Relaxed surfaces of K3TbBr6 (P21/c)

Miller indices refer to the conventional cell with roughly a = 7.9 Å, b = 8.4 Å, c = 13.6 Å, beta = 123.9°. A slab's termination, or an adsorbate's site, needn't be the most stable one. Unless it was free, the lattice is the bulk crystal's, which may come from another functional.

A (10-2) slab (36 Br, 18 K and 6 Tb atoms), relaxed in r2SCAN+rVV10 with the first 26 atoms held:
60
Lattice="8.3362 0 0 0 13.5844 0 0 0 33.903" pbc="T T F"
Br 3.725 0.654 13.129
Br 0.443 7.446 13.129
K 0 4.392 13.894
K 4.168 11.184 13.894
Br 7.893 1.338 14.66
Br 4.612 8.131 14.66
Br 2.753 4.708 15.438
Br 1.415 11.5 15.438
K 4.948 2.301 15.64
K 7.556 9.094 15.64
Br 6.577 5.227 16.449
Br 5.928 12.02 16.449
Tb 4.168 6.588 16.952
Tb 0 13.38 16.952
Br 2.409 1.157 17.454
Br 1.76 7.949 17.454
K 0.78 4.083 18.263
K 3.388 10.875 18.263
Br 6.921 1.677 18.465
Br 5.583 8.469 18.465
Br 3.725 5.046 19.243
Br 0.443 11.838 19.243
K 4.168 1.992 20.009
K 0 8.784 20.009
Br 7.893 5.731 20.774
Br 4.612 12.523 20.774
K 8.19 0.732 8.231
Br 5.394 3.098 8.419
Br 8.078 11.016 8.802
Br 1.438 7.224 9.303
Br 2.813 0.155 9.355
K 5.022 11.258 9.818
K 7.451 5.112 9.854
Br 5.894 7.939 10.131
Br 6.543 0.497 10.82
Tb 4.249 2.107 10.782
Tb 0.035 9.059 10.81
Br 1.808 3.526 11.062
Br 2.488 10.259 11.463
K 3.409 6.659 11.98
Br 5.513 4.117 12.308
K 0.861 13.079 12.313
Br 6.987 10.741 12.583
Br 2.818 9.228 21.32
Br 1.345 2.267 21.595
K 5.029 6.89 21.59
K 7.577 13.31 21.923
Br 6.656 9.71 22.44
Br 5.976 2.859 22.841
Tb 0.081 4.277 23.121
Br 2.375 5.887 23.083
Tb 4.203 10.91 23.093
Br 1.726 12.029 23.772
K 3.283 1.272 24.049
K 0.854 8.711 24.085
Br 6.981 6.229 24.548
Br 5.606 12.744 24.6
Br 3.91 8.953 25.101
Br 1.226 3.287 25.484
K 4.022 5.653 25.672

A (10-1) slab (36 Br, 18 K and 6 Tb atoms), relaxed in r2SCAN+rVV10 with the first 26 atoms held:
60
Lattice="8.3362 0 0 0 11.0401 0 0 0 38.9724" pbc="T T F"
Br 0.443 2.966 14.898
Br 2.409 6.375 15.016
Br 2.753 10.448 15.303
Br 6.921 6.248 16.145
Br 6.577 10.321 16.433
Br 4.612 2.689 16.551
K 0.78 8.363 17.31
Tb 4.168 0.135 17.605
K 4.168 5.655 17.605
K 7.556 2.948 17.901
Br 3.725 8.622 18.659
Br 1.76 0.99 18.777
Br 1.415 5.063 19.065
Br 5.583 0.863 19.907
Br 5.928 4.936 20.195
Br 7.893 8.344 20.313
K 3.388 2.978 21.072
K 0 0.271 21.367
Tb 0 5.791 21.367
K 4.948 8.603 21.662
Br 0.443 3.237 22.421
Br 2.409 6.646 22.539
Br 2.753 10.719 22.827
Br 6.921 6.518 23.669
Br 6.577 10.591 23.957
Br 4.612 2.96 24.075
Br 2.815 10.043 7.882
Br 6.724 10.504 8.943
Br 4.498 2.603 9.248
K 4.17 5.592 10.036
K 0.793 8.796 10.012
Tb 4.229 10.962 10.008
K 7.518 2.385 10.499
Br 3.798 8.426 11.223
Br 1.797 0.692 11.354
Br 1.367 4.803 11.466
Br 5.556 0.549 12.482
Br 5.95 4.714 12.584
Br 7.902 8.091 12.86
K 3.418 2.739 13.501
Tb 0.007 5.514 13.841
K 8.326 0.015 13.901
K 4.96 8.37 14.192
K 0.792 8.596 24.78
Tb 4.175 0.412 25.131
K 4.158 5.911 25.071
K 7.587 3.187 25.471
Br 3.733 8.875 26.113
Br 1.782 1.212 26.388
Br 1.388 5.377 26.49
Br 5.535 1.123 27.506
Br 5.965 5.234 27.619
Br 7.966 8.541 27.749
K 3.35 3.541 28.473
K 0.001 0.334 28.936
Tb 0.061 6.004 28.964
K 4.961 8.17 28.96
Br 0.33 3.323 29.725
Br 2.556 6.462 30.029
Br 6.983 6.924 31.091
